Relaxed surfaces of LaZn3Ge (I4mm)

Miller indices refer to the conventional cell with roughly a = 4.2 Å, c = 10.8 Å. A slab's termination, or an adsorbate's site, needn't be the most stable one. Unless it was free, the lattice is the bulk crystal's, which may come from another functional.

A (112) slab (6 Ge, 6 La and 18 Zn atoms), relaxed in r2SCAN with the first 10 atoms held:
30
Lattice="5.9852 0 0 0 6.1565 0 0 0 29.93" pbc="T T F"
Zn 0 0.633 13.051
La 2.993 1.793 13.696
Zn 1.496 4.879 13.7
Zn 4.489 4.879 13.7
Ge 0 2.815 14.264
Zn 2.993 5.334 15.666
La 0 0.338 16.311
Zn 1.496 3.425 16.316
Zn 4.489 3.425 16.316
Ge 2.993 1.36 16.879
Zn 0 3.339 8.082
Zn 1.691 1.533 8.432
Zn 4.295 1.533 8.432
La 2.993 4.662 8.47
Ge 0 5.756 8.85
Zn 2.993 2.124 10.533
Zn 1.429 0.214 11.009
Zn 4.556 0.214 11.009
La 0 3.287 11.114
Ge 2.993 4.353 11.636
Zn 0 3.801 18.302
La 2.993 5.009 18.88
Zn 1.515 1.927 19.032
Zn 4.47 1.927 19.032
Ge 0 6.001 19.41
Zn 2.993 2.534 21.081
Zn 1.385 0.575 21.513
Zn 4.6 0.575 21.513
La 0 3.744 21.651
Ge 2.993 4.833 22.07

A (103) slab (6 Ge, 6 La and 18 Zn atoms), relaxed in r2SCAN with the first 10 atoms held:
30
Lattice="4.2322 0 0 -2.1161 8.3215 0 0 0 30.6897" pbc="T T F"
Zn 0 3.61 13.293
Ge 0 1.006 13.493
La 0 6.957 13.969
Zn 2.116 4.485 14.325
Zn 2.116 1.996 14.661
Zn 0 0.381 16.029
Ge 2.116 6.099 16.229
La 0 3.729 16.705
Zn 2.116 1.256 17.061
Zn 0 7.089 17.397
Zn 2.116 1.654 8.052
Ge 0 7.417 8.109
La 2.116 5.212 8.542
Zn 0 2.723 8.725
Zn 0 0.179 9.105
Zn 0 6.83 10.606
Ge 0 4.226 10.74
La 2.116 1.847 11.243
Zn 2.116 7.726 11.58
Zn 2.116 5.238 11.922
Zn 2.116 5.441 18.726
Ge 2.116 2.798 19.081
La 0 0.438 19.391
Zn 0 6.347 19.782
Zn 0 3.859 20.004
Zn 2.116 1.877 21.843
Ge 0 7.569 21.945
La 2.116 5.275 21.971
Zn 0 3.001 22.407
Zn 0 0.439 22.46

A (110) slab (10 Ge, 10 La and 30 Zn atoms), relaxed in r2SCAN:
50
Lattice="5.9852 0 0 0 10.7605 0 0 0 30.6031" pbc="T T F"
Zn 1.73 2.897 8.127
Zn 4.255 2.897 8.127
Ge 2.993 0.941 9.198
La 2.993 5.717 9.224
Zn 0 4.18 9.266
Ge 0 6.681 9.296
La 0 10.654 9.362
Zn 2.993 9.293 9.525
Zn 1.517 2.661 10.772
Zn 4.468 2.661 10.772
Zn 1.434 8.004 10.894
Zn 4.552 8.004 10.894
Ge 0 1.134 12.278
Zn 2.993 4.037 12.26
La 0 5.36 12.285
Ge 2.993 6.513 12.335
Zn 0 9.43 12.335
La 2.993 10.737 12.348
Zn 1.498 2.688 13.779
Zn 4.487 2.688 13.779
Zn 1.496 8.055 13.818
Zn 4.489 8.055 13.818
Ge 2.993 1.15 15.295
Zn 0 4.026 15.287
La 2.993 5.356 15.299
Ge 0 6.53 15.308
Zn 2.993 9.406 15.316
La 0 10.736 15.304
Zn 1.497 2.675 16.785
Zn 4.488 2.675 16.785
Zn 1.494 8.068 16.824
Zn 4.491 8.068 16.824
Ge 0 1.133 18.268
Zn 2.993 4.05 18.268
La 0 5.357 18.255
Ge 2.993 6.515 18.325
Zn 0 9.418 18.343
La 2.993 10.74 18.318
Zn 1.559 2.624 19.709
Zn 4.426 2.624 19.709
Zn 1.475 8.041 19.831
Zn 4.51 8.041 19.831
Zn 0 3.912 21.078
La 2.993 5.273 21.241
Ge 2.993 1.301 21.307
Zn 2.993 9.561 21.337
La 0 0.337 21.379
Ge 0 6.321 21.405
Zn 1.263 8.277 22.476
Zn 4.722 8.277 22.476

A (213) slab (7 Ge, 7 La and 21 Zn atoms), relaxed in r2SCAN with the first 13 atoms held:
35
Lattice="6.1565 0 0 1.4547 9.351 0 0 0 27.14" pbc="T T F"
Zn 1.632 9.323 11.373
Zn 6.334 2.846 12.21
Ge 4.269 1.251 12.333
La 3.247 4.284 12.624
Zn 2.087 7.337 12.842
Zn 6.334 5.719 13.047
Zn 6.334 8.592 13.884
Ge 4.269 6.998 14.007
La 1.793 0.679 14.298
Zn 0.633 3.732 14.516
Zn 4.879 2.114 14.721
Zn 4.879 4.987 15.558
Ge 2.815 3.393 15.681
Zn 4.881 8.814 8.044
Zn 2.982 7.271 8.366
Zn 1.531 0.923 8.844
Ge 7.17 8.624 8.97
La 4.678 2.159 9.305
Zn 1.631 3.456 9.59
Zn 3.512 5.138 9.563
Zn 1.586 6.489 10.484
Ge 5.798 4.803 10.59
La 4.75 7.841 10.976
Zn 2.095 1.545 11.232
La 1.75 6.43 15.893
Zn 5.33 0.17 16.248
Zn 4.877 7.837 16.418
Zn 3.501 1.533 17.417
Ge 2.881 9.232 17.504
La 6.542 2.877 17.656
Zn 5.372 5.775 17.943
Zn 3.388 4.219 18.072
Zn 3.357 7.036 18.662
Ge 1.442 5.526 19.092
La 6.47 8.372 19.106

A (112) slab (3 Ge, 3 La and 9 Zn atoms), relaxed in RPBE with the first 9 atoms held:
15
Lattice="6.0809 0 0 0 6.301 0 0 0 22.1876" pbc="T T F"
Ge 0 3.104 6.548
La 3.04 2.036 7.083
Zn 1.603 5.114 7.061
Zn 4.478 5.114 7.061
Zn 0 0.797 7.662
Ge 3.04 4.397 9.233
Zn 1.52 0.221 9.798
Zn 4.561 0.221 9.798
La 0 3.39 9.788
Zn 3.04 2.186 10.388
Ge 0 6.033 12.083
La 3.04 4.908 12.373
Zn 1.7 1.71 12.594
Zn 4.381 1.71 12.594
Zn 0 3.598 12.935

A (112) slab with N added as an adsorbate (3 Ge, 3 La, 1 N and 9 Zn atoms), relaxed in RPBE with the first 9 atoms held:
16
Lattice="6.0809 0 0 0 6.301 0 0 0 22.1876" pbc="T T F"
Zn 0 3.602 6.734
Zn 1.691 1.704 7.051
Zn 4.39 1.704 7.051
La 3.04 4.914 7.307
Ge 0 6.031 7.593
Zn 3.04 2.179 9.233
Zn 1.52 0.221 9.89
Zn 4.561 0.221 9.89
La 0 3.39 9.9
Ge 3.033 4.451 10.337
Zn 0.095 0.782 11.913
N 5.572 2.676 12.161
La 3.348 2.364 12.598
Zn 1.876 5.456 12.575
Zn 4.337 5.541 12.784
Ge 0.073 3.905 13.558

A (112) slab with N added as an adsorbate (3 Ge, 3 La, 1 N and 9 Zn atoms), relaxed in RPBE with the first 9 atoms held:
16
Lattice="6.0809 0 0 0 6.301 0 0 0 22.1876" pbc="T T F"
Zn 0 3.602 6.734
Zn 1.691 1.704 7.051
Zn 4.39 1.704 7.051
La 3.04 4.914 7.307
Ge 0 6.031 7.593
Zn 3.04 2.179 9.233
Zn 1.52 0.221 9.89
Zn 4.561 0.221 9.89
La 0 3.39 9.9
Ge 3.04 4.395 10.351
Zn 0 0.95 11.853
Zn 1.552 5.019 12.621
Zn 4.528 5.019 12.621
La 3.04 1.854 12.912
Ge 0 3.109 13.293
N 3.04 6.065 13.342

A (112) slab with N added as an adsorbate (3 Ge, 3 La, 1 N and 9 Zn atoms), relaxed in RPBE with the first 9 atoms held:
16
Lattice="6.0809 0 0 0 6.301 0 0 0 22.1876" pbc="T T F"
Ge 0 3.104 6.548
La 3.04 2.036 7.083
Zn 1.603 5.114 7.061
Zn 4.478 5.114 7.061
Zn 0 0.797 7.662
Ge 3.04 4.397 9.233
Zn 1.52 0.221 9.798
Zn 4.561 0.221 9.798
La 0 3.39 9.788
Zn 3.026 2.167 10.345
Ge 0.071 6.139 11.945
Zn 4.532 1.748 12.378
La 2.992 4.857 12.607
Zn 1.901 1.655 12.769
Zn 5.996 3.749 13.086
N 1.716 3.4 13.567

A (112) slab (3 Ge, 3 La and 9 Zn atoms), relaxed in RPBE with the first 9 atoms held:
15
Lattice="6.0809 0 0 0 6.301 0 0 0 22.1876" pbc="T T F"
Zn 0 3.602 6.734
Zn 1.691 1.704 7.051
Zn 4.39 1.704 7.051
La 3.04 4.914 7.307
Ge 0 6.031 7.593
Zn 3.04 2.179 9.233
Zn 1.52 0.221 9.89
Zn 4.561 0.221 9.89
La 0 3.39 9.9
Ge 3.04 4.377 10.362
Zn 6.077 0.777 12.009
La 3.036 2.045 12.594
Zn 1.629 5.101 12.577
Zn 4.447 5.101 12.575
Ge 6.077 3.107 13.115
